Relaxed crystal structures

LiBeN (P21/c), relaxed in r2SCAN+rVV10:
{"group": "P2_1/c", "cell": {"a": 4.504, "b": 4.711, "c": 5.777, "beta": 125.2}, "sites": [["Li", "4e", 0.1764, 0.0429, 0.4122], ["Be", "4e", 0.4176, 0.6068, 0.6067], ["N", "4e", 0.3473, 0.6964, 0.3001]]}

Na3MoN3 (Cc), relaxed in r2SCAN+rVV10:
{"group": "Cc", "cell": {"a": 13.588, "b": 10.873, "c": 6.309, "beta": 116.82}, "sites": [["Na", "4a", 0, 0.0163, 0], ["Na", "4a", 0.0189, 0.4788, 0.4345], ["Na", "4a", 0.1477, 0.2358, 0.5357], ["Na", "4a", 0.2575, 0.4783, 0.2591], ["Na", "4a", 0.2661, 0.0342, 0.9711], ["Na", "4a", 0.385, 0.291, 0.0412], ["Mo", "4a", 0.1295, 0.2592, 0.9937], ["Mo", "4a", 0.3821, 0.237, 0.568], ["N", "4a", 0.0311, 0.3052, 0.1248], ["N", "4a", 0.0812, 0.1297, 0.7958], ["N", "4a", 0.1405, 0.3889, 0.8288], ["N", "4a", 0.2756, 0.2193, 0.2408], ["N", "4a", 0.3448, 0.1343, 0.7445], ["N", "4a", 0.3772, 0.393, 0.6613]]}

Sr2TaN3 (C2/c), relaxed in r2SCAN+rVV10:
{"group": "C2/c", "cell": {"a": 5.976, "b": 11.236, "c": 12.54, "beta": 92.41}, "sites": [["Sr", "8f", 0.232, 0.1161, 0.4235], ["Sr", "8f", 0.2419, 0.2019, 0.8582], ["Ta", "8f", 0.2339, 0.4987, 0.3365], ["N", "4e", 0, 0.5854, 0.25], ["N", "4e", 0, 1.001, 0.25], ["N", "8f", 0.1711, 0.3369, 0.3736], ["N", "8f", 0.2123, 0.0933, 0.04]]}

Na3WN3 (Cc), relaxed in r2SCAN+rVV10:
{"group": "Cc", "cell": {"a": 13.585, "b": 10.952, "c": 6.338, "beta": 117.07}, "sites": [["Na", "4a", 0, 0.022, 0], ["Na", "4a", 0.0197, 0.4862, 0.4399], ["Na", "4a", 0.1342, 0.2907, 0.9], ["Na", "4a", 0.2535, 0.0343, 0.9702], ["Na", "4a", 0.2612, 0.4817, 0.6787], ["Na", "4a", 0.372, 0.2352, 0.3974], ["W", "4a", 0.1368, 0.2366, 0.3721], ["W", "4a", 0.3893, 0.2592, 0.9407], ["N", "4a", 0.1424, 0.3924, 0.2787], ["N", "4a", 0.1754, 0.1337, 0.1966], ["N", "4a", 0.2423, 0.2189, 0.6992], ["N", "4a", 0.3791, 0.3891, 0.1072], ["N", "4a", 0.4393, 0.1299, 0.1406], ["N", "4a", 0.487, 0.3045, 0.8091]]}

LiCaMgSiN3 (C2/m), relaxed in r2SCAN+rVV10:
{"group": "C2/m", "cell": {"a": 5.537, "b": 9.786, "c": 5.974, "beta": 97.08}, "sites": [["Li", "4i", 0.1771, 0, 0.4087], ["Ca", "4g", 0, 0.1813, 0], ["Mg", "4h", 0, 0.2659, 0.5], ["Si", "4i", 0.3695, 0, 0.8215], ["N", "4i", 0.308, 0, 0.1108], ["N", "8j", 0.2477, 0.3546, 0.31]]}

Na3BN2 (P21/c), relaxed in r2SCAN+rVV10:
{"group": "P2_1/c", "cell": {"a": 5.662, "b": 7.853, "c": 7.786, "beta": 111.3}, "sites": [["Na", "4e", 0.2394, 0.02, 0.3781], ["Na", "4e", 0.2515, 0.0326, 0.9916], ["Na", "4e", 0.2585, 0.7085, 0.1864], ["B", "4e", 0.2139, 0.178, 0.6764], ["N", "4e", 0.0086, 0.2203, 0.1296], ["N", "4e", 0.418, 0.0748, 0.7237]]}

Li5ReN4 (Pmmn), relaxed in r2SCAN+rVV10:
{"group": "Pmmn", "origin": 2, "cell": {"a": 6.581, "b": 6.664, "c": 4.85}, "sites": [["Li", "2a", 0.25, 0.25, 0.199], ["Li", "8g", 0.0126, 0.5518, 0.2552], ["Re", "2b", 0.25, 0.75, 0.7772], ["N", "4e", 0.25, 0.5212, 0.9817], ["N", "4f", 0.5197, 0.25, 0.4279]]}

Mg3N2 (Pmma), relaxed in r2SCAN+rVV10:
{"group": "Pmma", "cell": {"a": 7.113, "b": 3.376, "c": 5.114}, "sites": [["Mg", "2e", 0.25, 0, 0.2239], ["Mg", "4j", 0.5525, 0.5, 0.2513], ["N", "2a", 0, 0, 0], ["N", "2f", 0.25, 0.5, 0.4508]]}
